Relaxed surfaces of LaBaNi4In4 (P2/m)

Miller indices refer to the conventional cell with roughly a = 10.4 Å, b = 4.2 Å, c = 5.0 Å, beta = 104.0°. A slab's termination, or an adsorbate's site, needn't be the most stable one. Unless it was free, the lattice is the bulk crystal's, which may come from another functional.

A (100) slab (4 Ba, 16 In, 4 La and 16 Ni atoms), relaxed in PBEsol:
40
Lattice="6.5586 0 0 1.0317 6.477 0 0 0 35.4706" pbc="T T F"
Ba 1.56 4.129 8.025
In 0.979 0.851 9.491
In 4.79 4.071 9.491
Ni 2.859 2.459 10.352
Ni 6.673 5.675 10.352
Ni 4.309 6.475 10.544
Ni 0.518 3.24 10.592
In 5.162 1.607 11.264
In 2.419 4.862 11.368
La 1.951 1.632 12.799
La 5.714 4.908 12.799
In 5.235 1.669 14.26
In 2.465 4.901 14.297
Ni 3.345 0.056 15.037
Ni 0.573 3.287 15.044
Ni 0.993 0.85 15.2
Ni 4.791 4.085 15.2
In 2.871 2.449 16.125
In 6.665 5.688 16.125
Ba 6.174 2.47 17.728
Ba 3.414 5.712 17.742
In 2.923 2.493 19.345
In 6.717 5.733 19.345
Ni 1.005 0.854 20.27
Ni 4.797 4.096 20.27
Ni 5.211 1.648 20.433
Ni 2.456 4.894 20.427
In 3.321 0.036 21.21
In 0.565 3.28 21.173
La 0.047 0.073 22.672
La 3.874 3.273 22.672
In 0.61 3.319 24.103
In 3.394 0.098 24.206
Ni 5.279 1.706 24.927
Ni 2.511 4.941 24.878
Ni 2.915 2.507 25.119
Ni 6.729 5.723 25.119
In 1.018 0.853 25.979
In 4.798 4.11 25.979
Ba 1.469 4.052 27.445

A (100) slab (2 Ba, 8 In, 2 La and 8 Ni atoms), relaxed in PBEsol with the first 10 atoms held:
20
Lattice="4.2573 0 0 0 4.9891 0 0 0 33.8527" pbc="T T F"
La 0 2.538 12.818
In 2.129 0.088 14.291
Ni 2.129 2.592 15.033
Ni 0 1.309 15.197
In 0 3.774 16.117
Ba 2.129 1.313 17.735
In 0 3.841 19.353
Ni 0 1.317 20.273
Ni 2.129 0.034 20.437
In 2.129 2.538 21.18
Ba 2.129 3.767 8.03
In 0 1.262 9.478
Ni 0 3.745 10.365
Ni 2.129 2.473 10.59
In 2.129 4.981 11.35
La 0 0.044 22.676
In 2.129 2.602 24.166
Ni 2.129 0.096 24.899
Ni 0 3.794 25.07
In 0 1.263 25.904

A (40-1) slab (5 Ba, 20 In, 5 La and 20 Ni atoms), relaxed in PBEsol:
50
Lattice="4.2573 0 0 0 20.0794 0 0 0 26.6524" pbc="T T F"
Ni 2.129 14.112 8.067
In 0 15.576 8.229
In 2.129 11.53 8.349
Ni 0 4.272 8.359
In 2.129 5.724 8.359
Ba 2.129 18.658 8.395
In 0 1.649 8.553
La 0 8.571 8.639
Ni 0 13.022 8.633
Ni 2.129 3.191 8.937
Ni 2.129 9.755 10.242
Ni 0 19.966 10.563
In 0 11.373 10.699
Ba 2.129 14.327 10.847
In 2.129 1.413 10.852
La 0 4.282 10.917
In 2.129 7.231 10.977
In 0 17.365 10.983
Ni 0 8.778 11.146
Ni 2.129 18.938 11.323
Ni 2.129 5.451 12.841
Ni 0 15.65 13.042
In 0 7.039 13.212
In 2.129 17.181 13.237
La 0 0 13.326
Ba 2.129 10.04 13.326
In 2.129 2.898 13.415
In 0 13.041 13.441
Ni 0 4.43 13.611
Ni 2.129 14.629 13.812
Ni 2.129 1.141 15.33
Ni 0 11.301 15.507
In 0 2.714 15.669
In 2.129 12.848 15.675
La 0 15.798 15.735
Ba 2.129 5.752 15.805
In 2.129 18.667 15.8
In 0 8.706 15.953
Ni 0 0.114 16.09
Ni 2.129 10.325 16.411
Ni 2.129 16.888 17.715
Ni 0 7.058 18.019
La 0 11.509 18.013
In 0 18.43 18.099
Ba 2.129 1.421 18.258
In 2.129 8.549 18.303
In 2.129 14.355 18.293
Ni 0 15.808 18.294
In 0 4.503 18.423
Ni 2.129 5.967 18.585
